Relaxed structures: SnAl2O4

One point defect at a time was put into SnAl2O4: Al vacancy; Sn-on-Al antisite; Sn vacancy. The perfect cell has 42 atoms. Its lattice was held, and the atoms relaxed.

SnAl2O4 (Ama2), relaxed in HSE06:
{"group": "Ama2", "cell": {"a": 8.329, "b": 9.422, "c": 5.048}, "sites": [["Al", "8c", 0.0533, 0.33, 0.5004], ["O", "4a", 0, 0, 0.9082], ["O", "4b", 0.25, 0.3164, 0.3609], ["O", "8c", 0.0661, 0.3014, 0.8457], ["Sn", "4b", 0.25, 0.4464, 0.0195]]}

SnAl2O4 (Ama2), relaxed in r2SCAN:
{"group": "Ama2", "cell": {"a": 8.311, "b": 9.401, "c": 5.034}, "sites": [["Al", "8c", 0.0533, 0.3297, 0.5005], ["O", "4a", 0, 0, 0.905], ["O", "4b", 0.25, 0.3161, 0.3601], ["O", "8c", 0.0664, 0.3025, 0.8472], ["Sn", "4b", 0.25, 0.4492, 0.0203]]}

SnAl2O4 (Ama2), relaxed in r2SCAN+rVV10:
{"group": "Ama2", "cell": {"a": 8.277, "b": 9.34, "c": 5.008}, "sites": [["Al", "8c", 0.0532, 0.3292, 0.5007], ["O", "4a", 0, 0, 0.8992], ["O", "4b", 0.25, 0.3159, 0.3592], ["O", "8c", 0.0666, 0.3045, 0.8491], ["Sn", "4b", 0.25, 0.4532, 0.0227]]}

A neutral Al vacancy in SnAl2O4 (Ama2), 42-atom cell, spin-polarized, relaxed in HSE06:
41
Lattice="8.3286 0 0 0 -4.7108 7.5725 0 -4.7108 -7.5725" pbc="T T T"
Sn 6.002 -4.434 -4.815
Sn 1.154 -3.949 -4.684
O 6.273 -2.875 -3.262
O 0.866 -2.415 -3.265
O 2.067 -6.141 -3.111
O 8.116 -4.783 -3.06
O 4.42 -4.663 -2.914
Al 0.476 -6.345 -2.562
Al 3.676 -6.188 -2.557
Al 7.807 -3.13 -2.482
Al 4.709 -3.023 -2.455
O 6.259 -7.617 -0.76
O 7.751 -2.82 -0.766
O 0.541 -6.548 -0.708
O 3.517 -6.364 -0.666
O 4.769 -2.73 -0.737
O 2.095 -1.731 -0.665
Al 7.861 -7.925 -0.019
Al 4.623 -7.707 -0.005
Sn 6.23 -4.195 0.031
Al 0.439 -1.539 -0.005
Al 3.726 -1.484 0.066
Sn 1.894 -5.629 0.581
O 0.626 -4.431 1.459
O 7.941 -8.06 1.727
O 4.956 -7.458 1.72
O 3.858 -1.836 1.728
O 0.267 -1.618 1.712
O 2.309 -7.05 1.87
O 3.74 -4.749 1.956
O 6.294 -3.446 1.992
Al 8.064 -3.129 2.387
Al 4.528 -3.185 2.516
Al 3.848 -6.403 2.556
O 7.94 -2.953 4.18
O 3.712 -6.561 4.282
O 4.618 -2.84 4.283
Sn 1.973 -5.404 5.026
Sn 6.249 -4.165 5.077
O 8.311 -4.725 6.827
O 4.114 -4.575 7.131

A neutral Al vacancy in SnAl2O4 (Ama2), 42-atom cell, spin-polarized, relaxed in PBEsol:
41
Lattice="8.3237 0 0 0 -4.669 7.547 0 -4.669 -7.547" pbc="T T T"
Sn 6.047 -4.405 -4.806
Sn 1.201 -4.098 -4.664
O 6.298 -2.763 -3.27
O 0.949 -2.483 -3.232
O 2.016 -5.922 -3.148
O 7.988 -4.79 -3.071
O 4.455 -4.597 -2.944
Al 3.653 -6.094 -2.573
Al 0.436 -6.3 -2.532
Al 7.819 -3.111 -2.486
Al 4.744 -2.959 -2.447
O 6.276 -7.485 -0.77
O 0.557 -6.497 -0.703
O 3.517 -6.287 -0.712
O 7.768 -2.839 -0.749
O 4.784 -2.717 -0.713
O 2.105 -1.697 -0.637
Al 7.857 -7.857 -0.001
Al 4.635 -7.594 -0.025
Sn 6.244 -4.221 0.045
Al 0.441 -1.54 0.008
Al 3.749 -1.448 0.06
Sn 1.899 -5.553 0.608
O 0.534 -4.421 1.471
O 7.949 -8.037 1.748
O 5.002 -7.352 1.696
O 2.333 -7.048 1.835
O 3.841 -1.736 1.751
O 0.284 -1.581 1.752
O 3.684 -4.684 1.918
O 6.261 -3.407 2.007
Al 8.028 -3.112 2.414
Al 3.845 -6.352 2.54
Al 4.502 -3.129 2.503
O 7.96 -2.987 4.198
O 3.742 -6.434 4.281
O 4.538 -2.832 4.275
Sn 1.945 -5.361 4.99
Sn 6.182 -4.201 5.125
O 8.255 -4.71 6.778
O 4.195 -4.526 7.02

A neutral Al vacancy in SnAl2O4 (Ama2), 42-atom cell, spin-polarized, relaxed in r2SCAN:
41
Lattice="8.3106 0 0 0 -4.7003 7.5509 0 -4.7003 -7.5509" pbc="T T T"
Sn 6.021 -4.417 -4.821
Sn 1.188 -4.017 -4.673
O 6.269 -2.855 -3.266
O 0.9 -2.44 -3.253
O 2.044 -6.096 -3.124
O 8.068 -4.785 -3.057
O 4.403 -4.642 -2.914
Al 3.662 -6.166 -2.558
Al 0.458 -6.332 -2.538
Al 7.801 -3.124 -2.484
Al 4.709 -3.007 -2.449
O 6.254 -7.594 -0.763
O 7.739 -2.821 -0.762
O 0.543 -6.527 -0.697
O 3.517 -6.349 -0.683
O 4.77 -2.726 -0.726
O 2.092 -1.735 -0.67
Al 7.849 -7.902 -0.004
Al 4.617 -7.681 -0.014
Sn 6.226 -4.205 0.032
Al 0.442 -1.538 -0.003
Al 3.717 -1.48 0.065
Sn 1.903 -5.586 0.593
O 0.589 -4.422 1.476
O 7.925 -8.061 1.745
O 4.97 -7.424 1.707
O 3.803 -1.825 1.734
O 0.276 -1.6 1.724
O 2.31 -7.047 1.855
O 3.711 -4.735 1.932
O 6.264 -3.422 1.987
Al 8.031 -3.114 2.396
Al 3.841 -6.395 2.545
Al 4.502 -3.169 2.507
O 7.91 -2.952 4.185
O 3.717 -6.522 4.275
O 4.593 -2.842 4.275
Sn 1.963 -5.396 4.993
Sn 6.23 -4.178 5.072
O 8.292 -4.714 6.81
O 4.115 -4.565 7.099

A neutral Al vacancy in SnAl2O4 (Ama2), 42-atom cell, spin-polarized, relaxed in r2SCAN+rVV10:
41
Lattice="8.2775 0 0 0 -4.67 7.5122 0 -4.67 -7.5122" pbc="T T T"
Sn 6.016 -4.399 -4.8
Sn 1.208 -4.057 -4.647
O 6.251 -2.815 -3.26
O 0.93 -2.453 -3.231
O 2.016 -6.011 -3.128
O 7.999 -4.769 -3.051
O 4.388 -4.599 -2.917
Al 3.638 -6.115 -2.557
Al 0.44 -6.295 -2.513
Al 7.777 -3.103 -2.478
Al 4.7 -2.973 -2.435
O 6.235 -7.531 -0.768
O 7.71 -2.819 -0.752
O 0.549 -6.481 -0.686
O 3.499 -6.291 -0.692
O 4.758 -2.716 -0.708
O 2.084 -1.727 -0.667
Al 7.819 -7.847 0.008
Al 4.6 -7.616 -0.022
Sn 6.206 -4.208 0.035
Al 0.44 -1.535 0.004
Al 3.703 -1.465 0.066
Sn 1.908 -5.536 0.599
O 0.574 -4.394 1.473
O 4.973 -7.363 1.693
O 3.764 -1.787 1.741
O 0.284 -1.577 1.735
O 7.902 -8.023 1.752
O 2.314 -7.02 1.834
O 3.676 -4.699 1.9
O 6.229 -3.399 1.979
Al 7.991 -3.097 2.396
Al 3.83 -6.356 2.531
Al 4.473 -3.14 2.492
O 7.875 -2.953 4.178
O 3.714 -6.447 4.261
O 4.554 -2.834 4.258
Sn 1.946 -5.352 4.959
Sn 6.193 -4.182 5.064
O 8.246 -4.689 6.769
O 4.109 -4.53 7.036

A neutral Sn-on-Al antisite in SnAl2O4 (Ama2), 42-atom cell, spin-polarized, relaxed in HSE06:
42
Lattice="8.3286 0 0 0 -4.7108 7.5725 0 -4.7108 -7.5725" pbc="T T T"
Sn 2.097 -5.133 -4.909
Sn 6.149 -4.311 -4.905
O 2.106 -6.428 -3.227
O 6.286 -3.009 -3.211
O 0.679 -1.977 -3.085
O 8.316 -4.769 -2.965
O 4.216 -4.717 -2.974
Al 0.477 -6.355 -2.511
Al 3.738 -6.316 -2.501
Al 4.639 -3.106 -2.502
Al 7.894 -3.19 -2.445
O 0.535 -6.605 -0.766
O 3.631 -6.609 -0.775
O 4.737 -2.849 -0.755
O 6.244 -7.737 -0.749
O 7.754 -2.861 -0.721
O 2.105 -1.743 -0.649
Al 7.883 -7.898 -0.079
Al 4.617 -7.84 -0.006
Al 0.443 -1.578 -0.041
Al 3.736 -1.625 0.044
Sn 2.06 -5.162 0.123
Sn 6.242 -4.225 0.128
O 7.741 -7.816 1.674
O 4.687 -7.572 1.749
O 0.269 -4.344 1.683
O 0.464 -1.613 1.728
O 2.013 -6.399 1.846
O 3.597 -1.876 1.779
O 6.22 -3.002 1.85
O 4.136 -4.728 2.064
Al 3.674 -6.333 2.529
Al 4.574 -3.129 2.545
Al 7.887 -2.931 2.456
Sn 0.09 -6.14 2.616
O 7.828 -2.863 4.217
O 3.651 -6.591 4.28
O 4.72 -2.85 4.277
Sn 6.26 -4.228 5.085
Sn 2.152 -5.208 5.219
O 0.025 -4.736 6.891
O 4.165 -4.739 7.124

A neutral Sn-on-Al antisite in SnAl2O4 (Ama2), 42-atom cell, spin-polarized, relaxed in PBEsol:
42
Lattice="8.3237 0 0 0 -4.669 7.547 0 -4.669 -7.547" pbc="T T T"
Sn 2.063 -5.008 -4.853
Sn 6.139 -4.35 -4.856
O 2.106 -6.393 -3.213
O 6.288 -2.964 -3.204
O 0.688 -1.924 -3.061
O 0.008 -4.722 -3.034
O 4.226 -4.676 -3.026
Al 0.481 -6.302 -2.491
Al 3.739 -6.27 -2.497
Al 4.642 -3.065 -2.497
Al 7.897 -3.154 -2.442
O 3.642 -6.511 -0.758
O 6.241 -7.658 -0.742
O 0.521 -6.499 -0.739
O 4.729 -2.861 -0.738
O 7.745 -2.867 -0.709
O 2.097 -1.75 -0.644
Al 7.881 -7.817 -0.069
Al 4.614 -7.77 -0.008
Al 0.436 -1.568 -0.044
Al 3.726 -1.619 0.048
Sn 6.223 -4.257 0.143
Sn 2.076 -5.039 0.156
O 7.748 -7.805 1.691
O 0.323 -4.281 1.67
O 0.436 -1.546 1.73
O 4.673 -7.553 1.756
O 2.002 -6.378 1.829
O 3.606 -1.817 1.792
O 6.217 -2.987 1.852
O 4.11 -4.69 1.97
Al 3.658 -6.294 2.513
Al 4.564 -3.104 2.535
Al 7.884 -2.891 2.458
Sn 0.077 -6.086 2.606
O 7.822 -2.863 4.224
O 3.66 -6.488 4.275
O 4.709 -2.876 4.278
Sn 6.274 -4.261 5.09
Sn 2.165 -5.078 5.235
O 0.027 -4.687 6.81
O 4.146 -4.701 7.019

A neutral Sn-on-Al antisite in SnAl2O4 (Ama2), 42-atom cell, spin-polarized, relaxed in r2SCAN:
42
Lattice="8.3106 0 0 0 -4.7003 7.5509 0 -4.7003 -7.5509" pbc="T T T"
Sn 2.085 -5.095 -4.888
Sn 6.135 -4.329 -4.888
O 2.101 -6.42 -3.222
O 6.274 -3.003 -3.208
O 0.68 -1.963 -3.078
O 8.305 -4.757 -2.977
O 4.208 -4.709 -2.975
Al 0.477 -6.341 -2.498
Al 3.729 -6.307 -2.493
Al 4.63 -3.097 -2.496
Al 7.881 -3.181 -2.441
O 0.533 -6.575 -0.752
O 3.62 -6.588 -0.764
O 6.233 -7.716 -0.746
O 4.731 -2.851 -0.747
O 7.734 -2.861 -0.716
O 2.098 -1.74 -0.653
Al 7.87 -7.878 -0.074
Al 4.608 -7.821 -0.004
Al 0.44 -1.573 -0.042
Al 3.725 -1.624 0.045
Sn 2.059 -5.12 0.132
Sn 6.221 -4.237 0.123
O 7.731 -7.825 1.68
O 0.307 -4.315 1.682
O 0.456 -1.589 1.727
O 4.683 -7.565 1.752
O 2.001 -6.394 1.833
O 6.209 -3.008 1.845
O 3.585 -1.867 1.78
O 4.117 -4.72 2.037
Al 3.658 -6.326 2.519
Al 4.561 -3.126 2.538
Al 7.873 -2.917 2.454
Sn 0.072 -6.119 2.604
O 7.804 -2.862 4.215
O 3.639 -6.568 4.272
O 4.713 -2.857 4.272
Sn 6.25 -4.242 5.076
Sn 2.148 -5.171 5.202
O 0.025 -4.723 6.853
O 4.157 -4.73 7.089

A neutral Sn-on-Al antisite in SnAl2O4 (Ama2), 42-atom cell, spin-polarized, relaxed in r2SCAN+rVV10:
42
Lattice="8.2775 0 0 0 -4.67 7.5122 0 -4.67 -7.5122" pbc="T T T"
Sn 6.112 -4.339 -4.852
Sn 2.064 -5.025 -4.849
O 2.091 -6.383 -3.209
O 6.25 -2.981 -3.199
O 0.673 -1.925 -3.066
O 0.006 -4.72 -2.993
O 4.199 -4.683 -2.981
Al 0.476 -6.299 -2.478
Al 3.714 -6.274 -2.48
Al 4.612 -3.073 -2.486
Al 7.853 -3.153 -2.433
O 3.606 -6.534 -0.751
O 6.209 -7.665 -0.743
O 0.528 -6.509 -0.733
O 4.715 -2.851 -0.736
O 7.699 -2.855 -0.707
O 2.087 -1.731 -0.656
Al 7.842 -7.823 -0.069
Al 4.591 -7.773 -0.002
Al 0.435 -1.563 -0.042
Al 3.708 -1.619 0.045
Sn 2.064 -5.046 0.147
Sn 6.189 -4.243 0.125
O 7.708 -7.803 1.683
O 0.352 -4.267 1.69
O 0.444 -1.55 1.724
O 4.665 -7.539 1.753
O 1.985 -6.364 1.815
O 6.187 -3.006 1.836
O 3.568 -1.843 1.779
O 4.088 -4.695 1.99
Al 7.845 -2.888 2.449
Al 3.634 -6.297 2.502
Al 4.538 -3.11 2.525
Sn 0.057 -6.075 2.581
O 7.766 -2.849 4.208
O 3.621 -6.511 4.257
O 4.692 -2.863 4.258
Sn 6.231 -4.247 5.06
Sn 2.14 -5.101 5.181
O 0.026 -4.689 6.792
O 4.141 -4.704 7.022

A neutral Sn vacancy in SnAl2O4 (Ama2), 42-atom cell, relaxed in HSE06:
41
Lattice="8.3286 0 0 0 -4.7108 7.5725 0 -4.7108 -7.5725" pbc="T T T"
Sn 6.246 -4.233 -4.999
O 6.246 -3.131 -3.207
O 0.274 -4.719 -2.885
O 3.891 -4.719 -2.885
O 2.082 -7.54 -2.714
Al 4.502 -3.119 -2.559
Al 7.991 -3.119 -2.559
Al 0.5 -6.404 -2.514
Al 3.664 -6.404 -2.514
O 4.74 -2.728 -0.85
O 7.753 -2.728 -0.85
O 2.082 -1.793 -0.786
O 0.445 -6.501 -0.748
O 3.719 -6.501 -0.748
O 6.246 -8.026 -0.595
Sn 6.246 -4.127 -0.05
Al 4.557 -7.822 0.009
Al 7.936 -7.822 0.009
Al 0.481 -1.585 -0.009
Al 3.683 -1.585 -0.009
Sn 2.082 -5.109 0.206
O 0.358 -1.766 1.664
O 3.806 -1.766 1.664
O 4.681 -7.555 1.763
O 7.812 -7.555 1.763
O 2.082 -6.531 1.793
O 6.246 -3.168 1.811
O 0.186 -4.661 2.041
O 3.978 -4.661 2.041
Al 4.584 -3.075 2.443
Al 7.909 -3.075 2.443
Al 0.497 -6.286 2.546
Al 3.668 -6.286 2.546
O 4.758 -2.809 4.217
O 7.735 -2.809 4.217
O 0.576 -6.377 4.329
O 3.589 -6.377 4.329
Sn 6.246 -4.183 4.982
Sn 2.082 -4.886 5.526
O 0.423 -4.586 6.878
O 3.741 -4.586 6.878

A neutral Sn vacancy in SnAl2O4 (Ama2), 42-atom cell, relaxed in PBEsol:
41
Lattice="8.3237 0 0 0 -4.669 7.547 0 -4.669 -7.547" pbc="T T T"
Sn 6.243 -4.259 -4.954
O 6.243 -3.067 -3.189
O 0.261 -4.664 -2.927
O 3.901 -4.664 -2.927
O 2.081 -7.427 -2.732
Al 0.507 -6.342 -2.511
Al 3.655 -6.342 -2.511
Al 4.51 -3.076 -2.546
Al 7.975 -3.076 -2.546
O 4.742 -2.723 -0.823
O 7.744 -2.723 -0.823
O 2.081 -1.825 -0.774
O 0.423 -6.396 -0.736
O 3.738 -6.396 -0.736
O 6.243 -7.972 -0.584
Al 4.553 -7.746 0.011
Al 7.933 -7.746 0.011
Sn 6.243 -4.158 -0.048
Al 0.48 -1.569 0.009
Al 3.681 -1.569 0.009
Sn 2.081 -4.999 0.229
O 0.339 -1.691 1.696
O 3.823 -1.691 1.696
O 4.695 -7.505 1.772
O 7.791 -7.505 1.772
O 2.081 -6.527 1.765
O 6.243 -3.187 1.824
O 0.243 -4.607 1.976
O 3.919 -4.607 1.976
Al 4.577 -3.045 2.442
Al 7.908 -3.045 2.442
Al 0.504 -6.243 2.521
Al 3.658 -6.243 2.521
O 4.755 -2.815 4.218
O 7.73 -2.815 4.218
O 0.578 -6.286 4.319
O 3.584 -6.286 4.319
Sn 6.243 -4.204 4.984
Sn 2.081 -4.873 5.464
O 0.419 -4.545 6.837
O 3.742 -4.545 6.837

A neutral Sn vacancy in SnAl2O4 (Ama2), 42-atom cell, relaxed in r2SCAN:
41
Lattice="8.3106 0 0 0 -4.7003 7.5509 0 -4.7003 -7.5509" pbc="T T T"
Sn 6.233 -4.246 -4.98
O 6.233 -3.115 -3.197
O 0.275 -4.703 -2.889
O 3.881 -4.703 -2.889
O 2.078 -7.496 -2.733
Al 0.508 -6.388 -2.516
Al 3.647 -6.388 -2.516
Al 4.495 -3.108 -2.546
Al 7.971 -3.108 -2.546
O 4.734 -2.726 -0.835
O 7.732 -2.726 -0.835
O 2.078 -1.81 -0.78
O 0.453 -6.477 -0.743
O 3.702 -6.477 -0.743
O 6.233 -8.003 -0.597
Al 4.543 -7.804 0.006
Al 7.923 -7.804 0.006
Sn 6.233 -4.138 -0.041
Al 0.483 -1.58 0.003
Al 3.672 -1.58 0.003
Sn 2.078 -5.088 0.186
O 0.368 -1.745 1.681
O 3.787 -1.745 1.681
O 4.677 -7.546 1.762
O 7.789 -7.546 1.762
O 2.078 -6.525 1.777
O 6.233 -3.15 1.805
O 0.184 -4.648 2.03
O 3.972 -4.648 2.03
Al 4.574 -3.062 2.444
Al 7.892 -3.062 2.444
Al 0.495 -6.275 2.531
Al 3.661 -6.275 2.531
O 4.755 -2.81 4.216
O 7.711 -2.81 4.216
O 0.582 -6.357 4.319
O 3.573 -6.357 4.319
Sn 6.233 -4.195 4.976
Sn 2.078 -4.906 5.474
O 0.419 -4.579 6.852
O 3.736 -4.579 6.852

A neutral Sn vacancy in SnAl2O4 (Ama2), 42-atom cell, relaxed in r2SCAN+rVV10:
41
Lattice="8.2775 0 0 0 -4.67 7.5122 0 -4.67 -7.5122" pbc="T T T"
Sn 6.208 -4.25 -4.942
O 6.208 -3.084 -3.179
O 0.277 -4.665 -2.896
O 3.862 -4.665 -2.896
O 2.069 -7.451 -2.734
Al 0.509 -6.346 -2.509
Al 3.63 -6.346 -2.509
Al 4.477 -3.08 -2.53
Al 7.939 -3.08 -2.53
O 4.717 -2.716 -0.817
O 7.699 -2.716 -0.817
O 2.069 -1.813 -0.777
O 0.452 -6.419 -0.737
O 3.687 -6.419 -0.737
O 6.208 -7.958 -0.595
Al 4.522 -7.752 0.006
Al 7.894 -7.752 0.006
Sn 6.208 -4.141 -0.037
Al 0.484 -1.567 0.013
Al 3.655 -1.567 0.013
Sn 2.069 -5.028 0.186
O 0.373 -1.71 1.693
O 3.766 -1.71 1.693
O 4.666 -7.508 1.762
O 7.75 -7.508 1.762
O 2.069 -6.497 1.757
O 6.208 -3.133 1.793
O 0.192 -4.615 1.998
O 3.946 -4.615 1.998
Al 4.554 -3.037 2.435
Al 7.862 -3.037 2.435
Al 0.494 -6.239 2.512
Al 3.645 -6.239 2.512
O 4.741 -2.806 4.204
O 7.675 -2.806 4.204
O 0.589 -6.294 4.302
O 3.55 -6.294 4.302
Sn 6.208 -4.199 4.959
Sn 2.069 -4.889 5.425
O 0.419 -4.548 6.807
O 3.72 -4.548 6.807
